Relaxed structures from a DFT study of the reaction Si-O + HF → Si-F + H-O of one molecule with one Si-O bond in porous organosilicate glass (SiCOH) with two methyl groups to three Si (modelled as Si27C18O45H54)

They can include metastable forms, forms that only their symmetry keeps from distorting, and reference structures, such as a clean host or a free molecule. Many lattices were held, and may come from another functional. Learned potentials proposed many of the starting structures, and made any amorphous part.

A cell of the film with the gas or its products, at a minimum along the reaction's path (18 C, 1 F, 55 H, 45 O and 27 Si atoms), relaxed in r2SCAN+rVV10:
146
Lattice="13.2797 -0.2623 0.3669 -0.2554 13.3476 0.0317 0.3638 0.0324 12.6453" pbc="T T T"
Si 6.645 3.26 0.25
O 8.246 3.377 0.422
O 5.024 8.935 0.433
O 6.7 10.96 0.435
O 10.191 1.603 0.459
O 3.348 0.392 0.58
O 4.132 6.484 0.577
Si 3.697 8.036 0.626
Si 11.947 4.761 0.903
O 11.664 8.435 1.102
Si 7.328 12.283 1.081
Si 12.105 12.378 1.11
H 1.368 2.516 1.291
Si 9.524 2.836 1.254
O 10.611 4.001 1.425
O 6.431 -0.026 1.508
O 6.006 2.563 1.56
H 0.595 6.072 1.622
H 12.533 1.367 1.729
H 2.903 3.276 1.715
O 12.109 10.944 1.855
C 2.182 2.509 2.022
O 0.575 9.298 2.029
Si 3.02 0.879 2.089
O 3.006 8.313 2.055
Si 12.287 9.395 2.236
C 12.391 0.425 2.268
C 12.962 5.311 2.335
O 8.257 11.893 2.339
Si 5.947 1.204 2.434
O 9.064 2.355 2.718
H 11.43 0.486 2.789
O 4.428 0.981 2.916
Si 1.894 9.089 2.935
F 5.091 10.85 2.921
O 1.887 13.1 2.903
H 13.188 0.311 3.004
H 1.777 2.797 2.997
H 13.26 4.46 2.956
H 12.4 6.015 2.958
H 4.15 10.684 2.974
O 2.555 10.565 3.277
O 11.536 9.1 3.637
O 6.874 1.335 3.753
Si 8.589 11.979 3.928
Si 8.46 1.625 4.031
Si 2.04 11.941 4.03
O 9.204 0.193 4.239
O 9.926 11.108 4.186
H 1.144 7.176 4.262
C 1.531 8.175 4.486
O 0.57 11.626 4.624
H 11.691 -0.048 4.846
H 8.81 8.218 4.776
Si 10.672 9.811 4.819
H 6.908 10.382 4.765
H 6.347 12.046 4.902
H 4.254 12.447 4.904
C 7.222 11.4 5.01
H 2.432 8.062 5.096
H 0.777 8.708 5.075
C 3.254 12.377 5.337
H 8.186 3.656 5.367
C 8.672 2.686 5.509
C 9.508 8.585 5.536
H 9.733 2.863 5.71
C 12.128 -0.118 5.841
H 3.279 -0.005 5.762
H 10.058 7.725 5.93
H 12.838 0.71 5.965
O 11.677 10.353 5.985
H 7.543 11.431 6.058
H 3.262 11.615 6.124
Si 12.703 11.607 6.124
H 8.234 2.21 6.392
H 8.927 9.017 6.356
H 11.327 0.019 6.572
O 0.117 11.811 7.232
H 1.8 1.291 7.365
H 11.54 2.85 7.922
H 10.1 1.828 8.012
H 2.99 3.907 8.003
H 2.891 0.111 8.126
C 1.942 0.644 8.238
H 6.154 0.702 8.273
H 6.978 2.25 8.537
H 0.326 4.671 8.541
H 4.458 4.758 8.49
Si 0.273 12.833 8.49
C 10.832 2.378 8.61
C 3.434 4.52 8.794
H 2.874 5.459 8.846
H 1.198 9.144 8.86
O 12.415 0.051 8.962
C 6.721 1.292 9.001
H 2.03 1.279 9.125
H 10.294 3.167 9.145
H 2.414 7.871 9.082
H 7.655 0.764 9.225
H 2.88 9.576 9.178
C 2.091 8.858 9.427
Si 11.663 1.23 9.783
O 0.484 11.931 9.825
C 13.29 4.676 9.921
H 12.223 4.92 9.893
H 0.541 5.849 9.853
H 6.289 5.89 9.925
H 5.009 7.101 10.134
H 11.261 7.757 10.119
H 5.175 9.739 10.077
H 6.18 11.202 10.125
O 4.345 2.291 10.27
Si 3.415 3.615 10.403
H 6.915 9.614 10.376
Si 5.769 1.555 10.55
C 6.024 10.216 10.576
O 10.521 0.546 10.722
O 12.764 1.982 10.718
C 5.8 6.549 10.651
O 1.903 3.163 10.789
Si 0.326 3.574 10.759
H 11.445 9.361 10.852
H 6.547 7.27 10.997
C 11.162 8.321 11.052
O 2.72 12.514 11.065
O 5.426 0.118 11.23
Si 1.738 8.864 11.237
H 10.109 8.313 11.349
Si 1.235 11.893 11.252
O 6.672 2.445 11.564
O 4.003 4.53 11.608
O 0.513 7.859 11.584
O 1.311 10.353 11.734
O 3.047 8.375 12.05
Si 5.156 5.574 12.078
Si 3.952 12.793 12.082
Si 10.323 0.252 12.297
Si 12.215 7.611 12.378
Si 5.732 10.395 12.388
O 0.468 12.747 12.381
O 13.166 3.765 12.621
O 8.572 13.055 12.581
O 11.815 6.06 12.654
O 4.458 11.378 12.673
O 6.389 4.77 12.76
O 11.129 12.497 12.832

A cell of the film with the gas or its products, at a minimum along the reaction's path (18 C, 1 F, 55 H, 45 O and 27 Si atoms), relaxed in r2SCAN+rVV10:
146
Lattice="13.2797 -0.2623 0.3669 -0.2554 13.3476 0.0317 0.3638 0.0324 12.6453" pbc="T T T"
O 4.01 11.432 0.313
O 4.217 6.342 0.394
Si 3.504 7.792 0.426
O 4.672 8.912 0.534
O 3.012 0.375 0.63
Si 12.064 4.547 0.824
O 9.783 1.126 0.884
O 6.494 10.762 0.853
O 10.857 3.515 1.118
O 11.373 8.217 1.064
Si 12.091 12.112 1.07
Si 9.512 2.677 1.24
Si 7.343 12.089 1.181
O 6.127 2.523 1.293
H 2.907 3.386 1.262
H 1.287 2.733 1.476
O 6.603 -0.059 1.582
H 12.538 1.101 1.65
O 2.512 7.913 1.682
H 2.83 10.817 1.709
H 0.483 5.942 1.814
O 12.054 10.672 1.792
C 2.285 2.77 1.921
Si 2.991 1.09 2.086
O 1.974 10.533 2.06
C 12.443 0.164 2.213
Si 6.04 1.27 2.299
O 0.106 8.789 2.329
Si 11.962 9.134 2.258
C 12.862 5.091 2.384
O 8.377 11.791 2.384
Si 1.692 9.021 2.58
O 4.502 1.093 2.69
H 11.534 0.233 2.817
O 9.019 2.726 2.779
H 13.312 0.059 2.866
H 2.217 3.272 2.89
H 13.148 4.228 2.994
H 12.179 5.714 2.972
O 2.2 0.181 3.186
O 10.969 9.078 3.542
O 6.85 1.551 3.67
Si 8.429 1.831 4.001
F 3.583 11.617 4.044
Si 8.615 12.142 3.962
O 9.187 0.392 4.075
C 2.099 8.699 4.343
O 9.941 11.364 4.448
H 3.161 8.877 4.536
Si 2.525 12.725 4.511
H 1.875 7.657 4.595
H 6.229 12.148 4.579
H 12.339 0.286 4.794
Si 10.769 10.023 4.851
H 6.972 10.584 4.912
H 1.52 9.349 5.004
C 7.137 11.666 4.955
H 4.603 0.856 5.126
O 1.279 11.97 5.196
O 12.229 10.521 5.378
H 8.104 3.709 5.539
C 3.725 0.454 5.638
C 8.601 2.736 5.584
C 12.468 0.021 5.844
H 9.656 2.902 5.822
H 8.911 8.736 5.817
H 3.14 1.295 6.016
H 7.257 11.949 6.007
Si 13.027 11.728 6.108
C 9.894 9.073 6.161
H 11.476 0.013 6.309
H 13.051 0.815 6.324
H 8.159 2.162 6.404
H 10.472 8.188 6.445
H 3.818 13.219 6.527
H 9.752 9.685 7.058
H 1.489 1.255 7.598
O 13.106 11.414 7.707
H 3.063 3.777 7.788
H 11.621 2.581 7.963
H 2.654 0.017 8.107
H 10.135 1.635 8.116
H 4.547 4.618 8.245
C 1.714 0.506 8.365
H 7.015 1.519 8.386
H 0.304 4.463 8.404
H 6.097 0.007 8.487
C 3.527 4.39 8.568
H 2.977 5.334 8.625
Si 0.106 12.629 8.626
C 10.88 2.209 8.677
H 1.867 7.577 8.878
H 0.746 8.952 8.852
H 2.485 9.233 8.889
C 6.716 0.708 9.056
H 10.369 3.068 9.123
O 12.255 -0.206 9.309
H 1.873 1.032 9.31
C 1.688 8.584 9.269
H 7.624 0.19 9.384
H 0.638 5.688 9.643
H 6.342 5.916 9.697
C 13.351 4.514 9.793
H 12.289 4.778 9.838
O 0.517 11.63 9.836
Si 11.628 1.134 9.97
O 4.47 2.169 10.036
H 5.025 7.079 9.967
H 11.337 7.439 10.045
Si 3.533 3.49 10.179
H 5.077 10 10.244
C 5.841 6.534 10.45
Si 5.812 1.382 10.505
H 6.25 11.314 10.477
O 2.028 3.025 10.582
H 6.766 9.632 10.629
Si 0.464 3.475 10.677
H 11.367 9.068 10.745
O 12.798 1.902 10.813
H 6.573 7.264 10.811
C 5.944 10.325 10.829
O 10.423 0.662 10.96
C 11.131 8.018 10.951
Si 1.652 8.602 11.11
O 2.734 12.37 11.098
H 10.058 7.952 11.161
O 6.817 2.372 11.318
Si 1.284 11.643 11.253
O 4.146 4.404 11.374
O 5.339 0.175 11.49
O 0.431 7.717 11.704
O 3.06 8.01 11.671
O 1.485 10.108 11.697
Si 5.258 5.492 11.853
Si 3.82 12.804 12.219
Si 10.204 -0.008 12.41
Si 12.107 7.392 12.378
O 0.456 12.457 12.355
O 13.504 3.786 12.54
O 6.549 4.721 12.476
O 8.524 12.56 12.49
Si 7.158 3.241 12.64
O 11.78 5.823 12.642
Si 5.555 10.371 12.628
O 11.126 12.299 12.779
O 8.756 3.317 12.875

A cell of the film after the reaction (18 C, 1 F, 55 H, 45 O and 27 Si atoms), relaxed in r2SCAN+rVV10:
146
Lattice="13.2797 -0.2623 0.3669 -0.2554 13.3476 0.0317 0.3638 0.0324 12.6453" pbc="T T T"
O 8.432 3.302 0.246
O 3.937 11.493 0.312
O 4.248 6.37 0.407
Si 3.471 7.788 0.402
O 4.59 8.96 0.438
O 2.907 0.404 0.68
Si 12.105 4.507 0.836
O 6.429 10.795 0.773
O 9.784 1.118 0.921
Si 12.047 12.007 1.003
O 11.275 8.043 1.136
Si 7.285 12.105 1.15
O 10.894 3.487 1.16
O 6.158 2.543 1.286
Si 9.531 2.675 1.269
H 2.756 3.413 1.313
O 6.549 -0.055 1.591
H 1.17 2.725 1.641
O 11.985 10.528 1.637
H 12.567 0.947 1.744
O 2.513 7.924 1.683
H 2.743 10.834 1.682
H 0.491 5.964 1.82
C 2.195 2.785 2.015
Si 2.946 1.122 2.135
O 1.9 10.534 2.053
C 12.477 -0.03 2.233
Si 11.913 9.04 2.237
Si 6.023 1.297 2.291
O 0.079 8.73 2.283
O 8.315 11.767 2.348
C 12.87 5.113 2.389
H 0.097 0.052 2.458
Si 1.652 9.012 2.564
O 4.479 1.166 2.671
O 9.017 2.731 2.801
H 11.612 0.005 2.9
H 12.17 5.751 2.937
H 2.185 3.288 2.987
H 13.147 4.275 3.035
O 2.226 0.193 3.266
O 10.973 9.065 3.559
O 6.831 1.56 3.667
Si 8.584 12.117 3.922
O 9.151 0.366 4.042
Si 8.412 1.815 4.002
F 3.617 11.591 3.999
C 2.031 8.704 4.337
O 9.929 11.357 4.387
Si 2.612 12.712 4.546
H 1.829 7.656 4.585
H 3.084 8.911 4.552
H 6.222 12.134 4.623
H 13.069 0.615 4.819
Si 10.828 10.076 4.824
H 6.95 10.547 4.866
C 7.135 11.623 4.947
H 1.423 9.34 4.985
H 4.774 0.765 5.121
O 12.306 10.646 5.217
O 1.387 11.978 5.293
H 11.551 0.08 5.545
C 3.888 0.401 5.645
C 8.594 2.679 5.608
H 8.072 3.64 5.599
C 12.634 0.14 5.701
H 9.649 2.865 5.83
H 3.344 1.268 6.029
H 9.076 8.822 6.007
Si 13.086 11.804 6.042
H 7.3 11.861 6.003
C 10.075 9.195 6.25
H 8.181 2.071 6.419
H 10.693 8.342 6.545
H 3.967 13.155 6.533
H 12.809 0.796 6.56
H 9.992 9.862 7.114
H 1.425 1.276 7.508
O 12.994 11.467 7.638
H 3.014 3.904 7.828
H 2.595 0.022 7.953
H 11.712 2.603 8.009
H 10.229 1.644 8.097
C 1.674 0.52 8.26
H 4.524 4.71 8.263
H 7.082 1.411 8.444
H 0.372 4.487 8.47
H 6.106 -0.06 8.582
C 3.514 4.481 8.614
Si 0.08 12.635 8.572
C 10.948 2.218 8.691
H 2.977 5.427 8.73
H 0.751 8.946 8.805
H 2.509 9.068 8.83
H 1.742 7.476 8.86
C 6.737 0.639 9.139
H 10.416 3.071 9.124
H 1.886 1.035 9.202
C 1.659 8.503 9.228
O 11.991 13.116 9.401
H 7.618 0.104 9.51
H 6.332 5.945 9.69
O 0.582 11.608 9.726
H 0.643 5.684 9.751
C 13.387 4.502 9.862
H 12.318 4.735 9.892
Si 11.652 1.136 10.004
O 4.536 2.234 9.979
H 5.022 7.104 9.997
H 11.204 7.45 10.074
Si 3.567 3.522 10.189
H 4.906 10.164 10.194
H 6.151 11.408 10.427
Si 5.83 1.418 10.532
C 5.848 6.555 10.459
H 6.585 9.698 10.518
O 2.08 3.001 10.599
Si 0.514 3.44 10.718
O 12.845 1.873 10.84
H 6.587 7.282 10.813
C 5.806 10.426 10.762
H 11.095 9.028 10.876
O 10.424 0.712 10.987
C 10.966 7.949 11.019
Si 1.629 8.586 11.068
O 2.701 12.483 11.082
H 9.912 7.764 11.248
Si 1.305 11.646 11.168
O 6.857 2.409 11.315
O 4.18 4.408 11.409
O 5.28 0.296 11.577
O 1.629 10.126 11.587
O 0.333 7.841 11.685
O 2.976 7.895 11.667
Si 5.287 5.51 11.871
O 0.282 3.981 12.229
Si 3.754 12.885 12.247
O 0.382 12.372 12.253
Si 10.176 0.011 12.418
Si 12.036 7.34 12.384
O 6.59 4.752 12.487
O 8.473 12.618 12.476
Si 7.197 3.269 12.644
O 11.842 5.739 12.577
Si 5.465 10.433 12.571
O 11.064 12.274 12.759

A cell of the film after the gas was taken out (18 C, 54 H, 45 O and 27 Si atoms), relaxed in r2SCAN+rVV10:
144
Lattice="13.2797 -0.2623 0.3669 -0.2554 13.3476 0.0317 0.3638 0.0324 12.6453" pbc="T T T"
Si 6.636 3.302 0.288
O 10.11 1.581 0.398
O 3.343 0.48 0.527
O 8.227 3.413 0.538
O 4.171 6.524 0.599
O 5 9.008 0.636
Si 3.688 8.06 0.7
O 6.678 11.008 0.705
Si 11.977 4.674 0.965
Si 12.057 12.349 1.012
O 11.645 8.349 1.144
Si 7.415 12.388 1.064
Si 9.516 2.784 1.287
H 1.346 2.531 1.397
O 6.573 0.119 1.535
O 10.639 3.912 1.481
O 5.929 2.662 1.596
H 12.497 1.324 1.698
H 0.617 5.983 1.702
O 11.982 10.904 1.732
H 2.884 3.288 1.814
O 0.529 9.363 2.038
Si 3.024 0.871 2.069
C 2.18 2.499 2.103
O 2.898 8.245 2.085
C 12.339 0.366 2.204
Si 12.235 9.395 2.222
O 8.504 12.126 2.229
C 12.978 5.226 2.405
Si 5.948 1.293 2.457
H 11.376 0.421 2.722
O 9.099 2.213 2.734
O 1.909 13.047 2.818
H 13.131 0.217 2.941
O 4.443 0.931 2.886
H 13.264 4.38 3.039
H 12.408 5.937 3.013
Si 1.832 9.092 2.968
H 1.8 2.731 3.103
O 2.52 10.518 3.347
O 11.474 9.156 3.63
O 6.821 1.471 3.805
Si 8.544 12 3.857
Si 2.029 11.925 3.995
Si 8.423 1.637 4.092
H 6.855 10.232 4.109
H 6.114 11.832 4.121
H 0.974 7.17 4.234
O 9.827 11.117 4.26
O 9.026 0.159 4.416
C 1.394 8.148 4.485
C 6.976 11.257 4.475
O 0.524 11.714 4.567
H 11.659 0.008 4.848
Si 10.643 9.839 4.847
H 8.833 8.184 4.857
H 4.215 12.428 5.003
H 2.277 7.988 5.113
H 0.651 8.697 5.073
H 8.295 3.76 5.285
C 3.176 12.438 5.339
C 8.714 2.772 5.498
H 3.21 0.105 5.65
C 9.528 8.588 5.599
H 6.939 11.239 5.569
H 9.784 2.891 5.689
C 12.084 -0.074 5.849
H 12.772 0.767 6
H 10.11 7.754 6.003
O 11.667 10.402 5.981
Si 12.692 11.662 6.098
H 3.078 11.76 6.193
H 8.245 2.392 6.411
H 8.945 9.018 6.419
H 11.267 0.028 6.569
O 0.146 11.854 7.186
H 1.841 1.314 7.368
H 10.236 1.914 7.905
H 11.723 2.868 7.851
H 3.015 3.854 8.017
H 2.93 0.142 8.137
C 1.975 0.666 8.242
H 6.219 0.771 8.295
C 10.973 2.438 8.521
H 4.46 4.753 8.487
Si 0.312 12.842 8.467
H 7.033 2.316 8.603
H 0.347 4.709 8.62
C 3.44 4.499 8.793
H 2.858 5.425 8.816
H 1.179 8.983 8.892
O 12.451 0.05 8.96
C 6.777 1.345 9.041
H 10.455 3.257 9.03
H 2.045 1.298 9.132
H 2.403 7.726 9.15
H 2.864 9.434 9.163
H 7.713 0.819 9.26
C 2.081 8.726 9.457
Si 11.707 1.263 9.731
O 0.536 11.91 9.779
H 6.226 5.969 9.886
C 13.317 4.688 10.008
H 12.251 4.937 9.992
H 0.574 5.849 9.962
H 11.441 7.649 10.125
H 4.967 7.187 10.163
H 5.328 9.794 10.225
O 4.398 2.33 10.316
H 6.368 11.227 10.343
Si 3.435 3.631 10.423
O 10.492 0.631 10.614
Si 5.811 1.572 10.585
C 5.769 6.616 10.642
H 7.042 9.62 10.64
O 12.79 1.973 10.719
O 1.935 3.146 10.812
Si 0.356 3.55 10.803
C 6.156 10.246 10.779
H 11.557 9.257 10.861
H 6.534 7.322 10.976
C 11.282 8.213 11.049
O 2.748 12.465 11.075
O 5.442 0.118 11.219
Si 1.252 11.856 11.224
H 10.214 8.188 11.287
Si 1.767 8.816 11.271
O 6.717 2.421 11.633
O 3.991 4.589 11.611
O 0.59 7.788 11.715
O 1.298 10.313 11.694
Si 5.157 5.625 12.071
O 3.125 8.434 12.063
Si 3.961 12.82 12.088
Si 10.295 0.264 12.173
O 0.465 12.705 12.341
Si 12.272 7.524 12.436
O 8.548 13.009 12.41
Si 5.751 10.443 12.566
O 13.2 3.68 12.683
O 6.408 4.81 12.707
O 11.864 5.974 12.706
O 11.132 12.522 12.667
O 4.487 11.453 12.771

A cell of the film with the gas or its products, at a minimum along the reaction's path (18 C, 1 F, 55 H, 45 O and 27 Si atoms), relaxed in r2SCAN+rVV10:
146
Lattice="12.8993 0.5674 -0.1927 0.5635 13.8189 0.6323 -0.2116 0.6282 13.1266" pbc="T T T"
H 8.273 2.698 0.195
O 10.302 6.698 0.513
O 0.853 2.892 0.593
H 3.981 0.588 0.715
C 7.726 2.066 0.901
O 1.134 12.281 0.935
Si 8.191 14.167 0.894
O 9.656 13.439 0.97
H 6.736 2.5 1.066
O 7.221 10.679 1.085
O 2.106 5.944 1.274
O 11.085 11.314 1.475
H 4.385 11.783 1.641
O 7.151 13.261 1.765
O 0.769 0.601 1.861
H 8.269 2.089 1.852
O 12.529 6.64 1.928
Si 0.497 2.18 1.988
Si 10.901 6.669 2.025
Si 10.653 12.778 2.054
O 11.847 3.062 2.179
H 1.156 8.779 2.19
Si 6.769 11.741 2.228
O 11.985 13.669 2.212
Si 0.707 12.924 2.364
Si 1.176 6.363 2.543
C 4.968 11.625 2.554
O 10.429 5.263 2.712
H 10.74 9.031 2.695
H 9.202 8.191 2.939
C 1.417 8.117 3.022
C 10.289 8.088 3.017
H 4.71 10.639 2.955
O 1.442 2.785 3.163
Si 11.179 3.988 3.345
H 2.455 8.312 3.31
H 4.67 12.379 3.291
O 9.947 12.653 3.495
O 7.627 11.377 3.566
H 2.364 11.637 3.632
H 6.995 2.761 3.702
H 0.771 10.877 3.683
C 1.293 11.838 3.721
O 1.573 5.38 3.781
H 0.779 8.372 3.875
H 5.48 1.911 4.047
H 10.537 7.935 4.073
O 10.111 3.124 4.178
Si 1.12 3.918 4.293
O 12.399 4.469 4.325
C 6.397 2.307 4.497
Si 8.721 12.169 4.472
H 12.483 1.228 4.733
H 1.105 12.29 4.699
H 11.718 13.994 4.829
C 11.523 0.788 5.024
O 7.98 13.471 5.089
H 2.308 0.55 5.228
H 6.109 3.102 5.194
Si 7.335 0.987 5.374
Si 10.29 2.093 5.439
H 9.835 10.177 5.362
O 8.848 1.448 5.725
O 1.886 3.579 5.656
C 9.403 11.088 5.787
H 3.833 1.118 5.935
C 2.782 0.904 6.151
H 10.191 11.613 6.337
H 8.627 10.801 6.501
H 12.274 13.958 6.518
O 10.719 2.953 6.743
O 6.628 0.636 6.795
Si 1.929 2.401 6.793
H 12.273 5.594 6.983
O 0.4 2.031 7.197
H 3.316 13.912 7.518
Si 11.988 3.27 7.701
H 7.921 3.344 7.937
C 12.201 5.083 7.948
O 2.661 3.041 8.091
Si 6.513 1.353 8.253
O 5.119 2.195 8.276
H 12.648 12.295 8.441
H 11.356 5.513 8.496
H 8.87 1.998 8.588
C 7.901 2.497 8.63
H 0.213 4.72 8.712
H 10.915 12.301 8.843
O 11.715 2.498 9.107
Si 3.838 2.677 9.146
C 11.907 12.615 9.181
H 11.916 13.707 9.24
H 4.524 4.998 9.518
H 7.771 2.888 9.647
O 6.964 13.977 9.979
O 3.331 1.445 10.084
C 4.232 4.16 10.159
H 9.47 5.864 10.208
Si 11.955 2.583 10.704
H 3.361 4.466 10.746
O 12.511 10.254 10.676
H 5.06 3.962 10.848
Si 12.33 11.871 10.797
F 9.748 13.972 10.81
H 8.54 7.173 10.951
H 3.698 7.191 11.137
H 7.265 9.192 11.102
O 12.688 1.226 11.193
O 0.077 3.275 11.168
C 9.161 6.298 11.164
H 9.854 3.68 11.316
H 10.143 13.268 11.325
H 9.735 1.915 11.415
O 11.433 7.974 11.437
Si 6.886 13.598 11.53
C 10.379 2.773 11.624
O 0.786 11.916 11.631
H 8.537 5.566 11.686
O 6.951 0.963 11.829
O 7.633 12.19 11.791
Si 12.432 9.163 11.873
H 5.77 9.665 11.918
O 11.106 12.114 11.917
O 5.334 13.424 11.978
O 1.297 5.439 12.062
C 6.832 9.452 12.072
Si 4.058 14.43 12.1
Si 10.599 6.788 12.192
C 3.648 7.056 12.221
O 2.783 13.452 12.286
Si 0.179 4.32 12.394
O 0.997 8.044 12.416
O 11.63 5.558 12.454
H 4.303 6.222 12.491
Si 1.216 13.213 12.499
H 10.55 2.828 12.706
H 4.037 7.961 12.696
H 6.919 8.582 12.73
H 4.543 2.399 12.779
Si 1.933 6.76 12.786
Si 7.678 10.91 12.791
C 3.662 1.76 12.898
H 2.785 2.41 12.978
O 9.255 10.562 13.023
O 11.823 9.94 13.183
Si 10.738 11.146 13.205

A cell of the film with the gas or its products, at a minimum along the reaction's path (18 C, 1 F, 55 H, 45 O and 27 Si atoms), relaxed in r2SCAN+rVV10:
146
Lattice="12.8993 0.5674 -0.1927 0.5635 13.8189 0.6323 -0.2116 0.6282 13.1266" pbc="T T T"
H 8.157 2.771 0.271
Si 7.511 0.426 0.351
O 0.793 3.033 0.557
O 10.19 6.753 0.592
H 3.852 0.613 0.734
O 0.869 12.345 0.768
C 7.576 2.153 0.963
H 6.582 2.597 1.076
O 6.994 10.753 1.089
O 9.52 13.518 1.158
O 1.997 6.051 1.269
O 0.69 0.651 1.657
O 10.921 11.353 1.67
H 4.242 11.852 1.831
O 6.974 13.341 1.776
Si 0.436 2.22 1.897
H 8.079 2.191 1.934
O 12.431 6.651 1.972
O 11.787 3.081 2.103
Si 10.805 6.669 2.095
Si 10.551 12.848 2.205
Si 0.599 12.977 2.238
H 0.997 8.793 2.327
Si 6.647 11.816 2.269
O 11.896 13.73 2.276
Si 1.08 6.375 2.574
O 10.349 5.237 2.743
C 4.873 11.695 2.712
H 10.614 9.013 2.816
O 1.383 2.742 3.111
C 1.296 8.111 3.13
H 9.117 8.123 3.125
C 10.209 8.051 3.146
H 4.642 10.707 3.123
Si 11.12 3.944 3.314
H 2.337 8.323 3.393
H 2.341 11.666 3.388
O 7.607 11.454 3.535
C 1.286 11.891 3.548
H 4.613 12.447 3.465
H 0.739 10.942 3.56
O 9.893 12.781 3.678
H 6.955 2.871 3.784
O 1.511 5.333 3.753
H 0.675 8.324 4.007
H 5.412 2.08 4.143
O 10.078 3.022 4.117
H 10.517 7.886 4.184
Si 1.066 3.865 4.255
O 12.346 4.403 4.299
Si 8.605 12.25 4.545
H 1.174 12.354 4.533
C 6.355 2.424 4.581
H 12.451 1.17 4.82
H 11.714 13.869 4.988
O 7.782 13.53 5.117
H 2.175 0.451 5.318
H 6.117 3.216 5.3
Si 7.248 1.044 5.411
Si 10.242 2.051 5.429
H 9.716 10.286 5.497
O 1.841 3.515 5.613
O 8.795 1.411 5.72
C 12.059 14.555 5.766
C 9.192 11.159 5.897
H 3.719 1.029 5.973
C 2.667 0.844 6.215
H 8.356 10.808 6.51
H 9.882 11.702 6.552
O 10.636 2.993 6.688
H 12.243 13.986 6.684
O 6.557 0.717 6.848
Si 1.852 2.386 6.799
H 12.263 5.631 6.811
O 0.318 2.082 7.228
H 3.202 13.889 7.622
Si 11.887 3.361 7.652
C 12.093 5.185 7.795
H 7.907 3.4 7.921
O 2.623 3.039 8.068
H 0.879 10.33 8.079
H 11.2 5.65 8.226
Si 6.488 1.416 8.314
O 5.074 2.203 8.427
H 1.613 11.891 8.48
H 8.845 2.081 8.62
C 7.872 2.581 8.647
H 0.045 4.861 8.632
C 1.305 10.925 8.892
O 11.566 2.684 9.093
Si 3.729 2.681 9.198
H 2.201 10.412 9.256
F 11.759 12.555 9.449
H 7.742 3.016 9.645
H 4.36 5.011 9.582
O 7.075 14.025 10.038
O 3.177 1.442 10.105
Si 12.989 11.732 10.054
C 4.054 4.175 10.22
H 9.409 5.992 10.247
O 12.424 10.307 10.583
Si 11.95 2.66 10.66
H 3.156 4.479 10.767
H 4.855 3.998 10.945
H 8.405 7.246 10.993
O -0.019 3.416 11.145
H 3.532 7.377 11.118
H 7.202 9.364 11.063
O -0.061 0.779 11.161
C 9.068 6.402 11.203
H 9.781 3.495 11.44
H 9.862 1.723 11.499
O 11.279 8.158 11.533
O 0.743 11.975 11.476
Si 6.864 13.666 11.585
C 10.424 2.645 11.688
H 8.479 5.632 11.712
H 9.947 12.691 11.662
H 5.678 9.824 11.834
O 6.94 1.025 11.882
Si 12.297 9.363 11.885
O 7.643 12.277 11.875
O 1.167 5.611 12.035
C 6.726 9.574 12.026
O 5.3 13.497 11.954
Si 3.969 14.431 12.12
Si 10.488 6.921 12.244
C 3.5 7.237 12.202
O 10.735 12.44 12.162
O 2.752 13.387 12.349
Si 0.08 4.461 12.371
O 11.527 5.682 12.446
Si 1.143 13.246 12.375
H 4.16 6.401 12.455
O 0.849 8.214 12.472
H 6.759 8.664 12.633
H 3.898 8.139 12.676
H 4.437 2.413 12.805
H 10.638 2.684 12.762
Si 1.792 6.924 12.787
C 3.555 1.773 12.909
Si 7.569 10.97 12.861
H 2.675 2.423 12.959
O 11.732 10.212 13.155
O 9.113 10.585 13.204
Si 10.556 11.313 13.321
